Relaxed crystal structures

BiMn4O3(SeO3)3 (P1), relaxed in r2SCAN:
{"group": "P1", "cell": {"a": 5.173, "b": 6.163, "c": 7.74, "alpha": 89.19, "beta": 89.38, "gamma": 87.54}, "sites": [["Bi", "1a", 0, 0, 0], ["Mn", "1a", 0.0061, 0.4908, 0.7506], ["Mn", "1a", 0.0104, 0.483, 0.2582], ["Mn", "1a", 0.5263, 0.9434, 0.2464], ["Mn", "1a", 0.5298, 0.9489, 0.749], ["Se", "1a", 0.0356, 0.974, 0.5038], ["Se", "1a", 0.4909, 0.4767, 0.5024], ["Se", "1a", 0.536, 0.4474, 0.0068], ["O", "1a", 0.1418, 0.1381, 0.3366], ["O", "1a", 0.1775, 0.1149, 0.674], ["O", "1a", 0.2055, 0.4071, 0.9999], ["O", "1a", 0.3661, 0.6357, 0.6684], ["O", "1a", 0.3768, 0.6386, 0.3329], ["O", "1a", 0.409, 0.9142, 0.9811], ["O", "1a", 0.6435, 0.2784, 0.1741], ["O", "1a", 0.6643, 0.2991, 0.8347], ["O", "1a", 0.704, 0.039, 0.5191], ["O", "1a", 0.8164, 0.5218, 0.5052], ["O", "1a", 0.8437, 0.7907, 0.8031], ["O", "1a", 0.8704, 0.7811, 0.1954]]}

BiMn4O3(SeO3)3 (P1), relaxed in r2SCAN+U:
{"group": "P1", "cell": {"a": 5.184, "b": 6.183, "c": 7.783, "alpha": 89.2, "beta": 89.31, "gamma": 87.6}, "sites": [["Bi", "1a", 0, 0, 0], ["Mn", "1a", 0.0063, 0.4909, 0.7507], ["Mn", "1a", 0.011, 0.4824, 0.2579], ["Mn", "1a", 0.5257, 0.9451, 0.2469], ["Mn", "1a", 0.5303, 0.9516, 0.7488], ["Se", "1a", 0.0362, 0.9752, 0.5047], ["Se", "1a", 0.4919, 0.4793, 0.5027], ["Se", "1a", 0.5365, 0.4481, 0.0057], ["O", "1a", 0.1421, 0.1382, 0.3382], ["O", "1a", 0.1789, 0.1155, 0.6732], ["O", "1a", 0.2076, 0.4072, 0.9995], ["O", "1a", 0.3676, 0.6373, 0.6678], ["O", "1a", 0.3775, 0.6388, 0.334], ["O", "1a", 0.4065, 0.9137, 0.9793], ["O", "1a", 0.6441, 0.2815, 0.1726], ["O", "1a", 0.6639, 0.2996, 0.8346], ["O", "1a", 0.7063, 0.0421, 0.5203], ["O", "1a", 0.8157, 0.5256, 0.505], ["O", "1a", 0.8441, 0.7948, 0.8033], ["O", "1a", 0.8731, 0.7831, 0.1938]]}

Mn6GeSbO12 (R3), relaxed in r2SCAN:
{"group": "R3", "cell": {"a": 5.115, "c": 28.5}, "sites": [["Mn", "3a", 0, 0, 0.181], ["Mn", "3a", 0, 0, 0.3155], ["Mn", "3a", 0, 0, 0.6746], ["Mn", "3a", 0, 0, 0.8197], ["Sb", "3a", 0, 0, 0.0763], ["Mn", "3a", 0, 0, 0.4213], ["Ge", "3a", 0, 0, 0.5765], ["Mn", "3a", 0, 0, 0.9201], ["O", "9b", 0.6893, 0.9776, 0.1222], ["O", "9b", 0.6864, 0.9685, 0.62], ["O", "9b", 0.318, 0.0154, 0.3755], ["O", "9b", 0.3248, 0.0305, 0.8787]]}

La2NiMn5O12 (Immm), relaxed in r2SCAN:
{"group": "Immm", "cell": {"a": 7.241, "b": 7.722, "c": 7.832}, "sites": [["La", "2a", 0, 0, 0], ["La", "2c", 0.5, 0.5, 0], ["Mn", "2b", 0, 0.5, 0.5], ["Ni", "2d", 0.5, 0, 0.5], ["Mn", "8k", 0.25, 0.25, 0.25], ["O", "8l", 0, 0.1893, 0.2633], ["O", "8m", 0.3085, 0, 0.1736], ["O", "8n", 0.2063, 0.3127, 0]]}

Mn5O6(P2O7) (P-1), relaxed in r2SCAN:
{"group": "P-1", "cell": {"a": 5.993, "b": 8.475, "c": 6.42, "alpha": 90.59, "beta": 91.63, "gamma": 118.45}, "sites": [["Mn", "1d", 0.5, 0, 0], ["Mn", "2i", -0.0076, 0.3361, 0.0033], ["Mn", "2i", 0.4969, 0.3344, -0.0098], ["P", "2i", -0.0095, -0.0061, 0.2558], ["O", "1b", 0, 0, 0.5], ["O", "2i", 0.1185, 0.1891, 0.1872], ["O", "2i", 0.1346, 0.8945, 0.1886], ["O", "2i", 0.7076, 0.8925, 0.187], ["O", "2i", 0.6839, 0.2368, 0.1248], ["O", "2i", 0.1201, 0.5423, 0.1643], ["O", "2i", 0.688, 0.5619, 0.124]]}

BaMn7O12 (Pm), relaxed in r2SCAN:
{"group": "Pm", "cell": {"a": 5.314, "b": 8.454, "c": 11.304, "beta": 91.06}, "sites": [["Ba", "1a", 0, 0, 0], ["Ba", "1b", 0.4899, 0.5, 0.9996], ["Mn", "1a", 0.3234, 0, 0.2746], ["Mn", "1a", 0.626, 0, 0.7409], ["Mn", "1a", 0.6378, 0, 0.4995], ["Mn", "1b", 0.1246, 0.5, 0.7409], ["Mn", "1b", 0.1616, 0.5, 0.503], ["Mn", "1b", 0.8233, 0.5, 0.2797], ["Mn", "2c", 0.134, 0.1713, 0.7206], ["Mn", "2c", 0.3226, 0.3301, 0.2784], ["Mn", "2c", 0.6349, 0.3282, 0.7218], ["Mn", "2c", 0.8221, 0.1668, 0.2796], ["O", "1a", 0.2951, 0, 0.8088], ["O", "1a", 0.6873, 0, 0.1836], ["O", "1a", 0.9333, 0, 0.6486], ["O", "1a", 0.9388, 0, 0.3775], ["O", "1b", 0.1931, 0.5, 0.1835], ["O", "1b", 0.4358, 0.5, 0.6492], ["O", "1b", 0.4419, 0.5, 0.3758], ["O", "1b", 0.7961, 0.5, 0.8099], ["O", "2c", 0.007, 0.3388, 0.3627], ["O", "2c", 0.1832, 0.1711, 0.1834], ["O", "2c", 0.2589, 0.3324, 0.8278], ["O", "2c", 0.4618, 0.1639, 0.3716], ["O", "2c", 0.4989, 0.1577, 0.6341], ["O", "2c", 0.6443, 0.3365, 0.1973], ["O", "2c", 0.7596, 0.1676, 0.8282], ["O", "2c", 0.9991, 0.3427, 0.6333]]}

SrMn6O12F (P1), relaxed in r2SCAN:
{"group": "P1", "cell": {"a": 4.9, "b": 8.617, "c": 6.919, "alpha": 94.07, "beta": 107.26, "gamma": 89.15}, "sites": [["Sr", "1a", 0.2, 0.025, 0.5], ["F", "1a", 0.729, 0.0204, 0.5337], ["Mn", "1a", -0.0351, 0.0105, -0.0174], ["Mn", "1a", -0.0117, 0.3451, 0.0143], ["Mn", "1a", -0.0199, 0.6772, 0.0252], ["Mn", "1a", 0.4841, 0.1793, 0.02], ["Mn", "1a", 0.4859, 0.5111, 0.0242], ["Mn", "1a", 0.4791, 0.8424, 0.0279], ["O", "1a", 0.3589, 0.0192, 0.1568], ["O", "1a", 0.3805, 0.352, 0.1677], ["O", "1a", 0.3763, 0.6848, 0.1715], ["O", "1a", 0.8831, 0.1808, 0.1561], ["O", "1a", 0.8792, 0.5162, 0.1668], ["O", "1a", 0.8729, 0.8446, 0.1718], ["O", "1a", 0.5564, -0.0004, 0.8664], ["O", "1a", 0.5921, 0.3374, 0.8752], ["O", "1a", 0.5878, 0.6684, 0.8801], ["O", "1a", 0.1081, 0.1889, 0.8569], ["O", "1a", 0.0929, 0.505, 0.878], ["O", "1a", 0.0903, 0.8267, 0.8689]]}

Y2NiMn5O12 (Immm), relaxed in r2SCAN:
{"group": "Immm", "cell": {"a": 7.022, "b": 7.469, "c": 7.846}, "sites": [["Y", "2a", 0, 0, 0], ["Y", "2c", 0.5, 0.5, 0], ["Ni", "2b", 0, 0.5, 0.5], ["Mn", "2d", 0.5, 0, 0.5], ["Mn", "8k", 0.25, 0.25, 0.25], ["O", "8l", 0, 0.1801, 0.2291], ["O", "8m", 0.299, 0, 0.3369], ["O", "8n", 0.3027, 0.1763, 0]]}

NiMn5Ga2O12 (P-1), relaxed in r2SCAN:
{"group": "P-1", "cell": {"a": 6.072, "b": 6.275, "c": 6.444, "alpha": 112.23, "beta": 104.79, "gamma": 109.43}, "sites": [["Ni", "1a", 0, 0, 0], ["Mn", "1b", 0, 0, 0.5], ["Mn", "1c", 0, 0.5, 0], ["Mn", "1d", 0.5, 0, 0], ["Mn", "1e", 0.5, 0.5, 0], ["Mn", "1h", 0.5, 0.5, 0.5], ["Ga", "1f", 0.5, 0, 0.5], ["Ga", "1g", 0, 0.5, 0.5], ["O", "2i", 0.0386, 0.8308, 0.2106], ["O", "2i", 0.1605, 0.7209, 0.8566], ["O", "2i", 0.207, 0.3281, 0.5481], ["O", "2i", 0.3013, 0.6406, 0.3877], ["O", "2i", 0.3782, 0.2339, 0.1675], ["O", "2i", 0.399, 0.0959, 0.7597]]}

Mn5PtGa2O12 (Immm), relaxed in r2SCAN:
{"group": "Immm", "cell": {"a": 7.199, "b": 7.235, "c": 7.59}, "sites": [["Mn", "2a", 0, 0, 0], ["Ga", "2c", 0.5, 0.5, 0], ["Ga", "2b", 0, 0.5, 0.5], ["Pt", "2d", 0.5, 0, 0.5], ["Mn", "8k", 0.25, 0.25, 0.25], ["O", "8l", 0, 0.1847, 0.3168], ["O", "8m", 0.2925, 0, 0.1663], ["O", "8n", 0.1883, 0.303, 0]]}

Mn5PtGa2O12 (C2/m), relaxed in PBEsol:
{"group": "C2/m", "cell": {"a": 10.005, "b": 7.603, "c": 7.12, "beta": 134.48}, "sites": [["Mn", "2a", 0, 0, 0], ["Mn", "4e", 0.25, 0.25, 0], ["Mn", "4f", 0.25, 0.25, 0.5], ["Pt", "2d", 0, 0.5, 0.5], ["Ga", "2b", 0, 0.5, 0], ["Ga", "2c", 0, 0, 0.5], ["O", "4i", 0.2695, 0, 0.4228], ["O", "4i", 0.3485, 0, 0.1218], ["O", "8j", 0.006, 0.1657, 0.718], ["O", "8j", 0.1913, 0.3195, 0.2019]]}
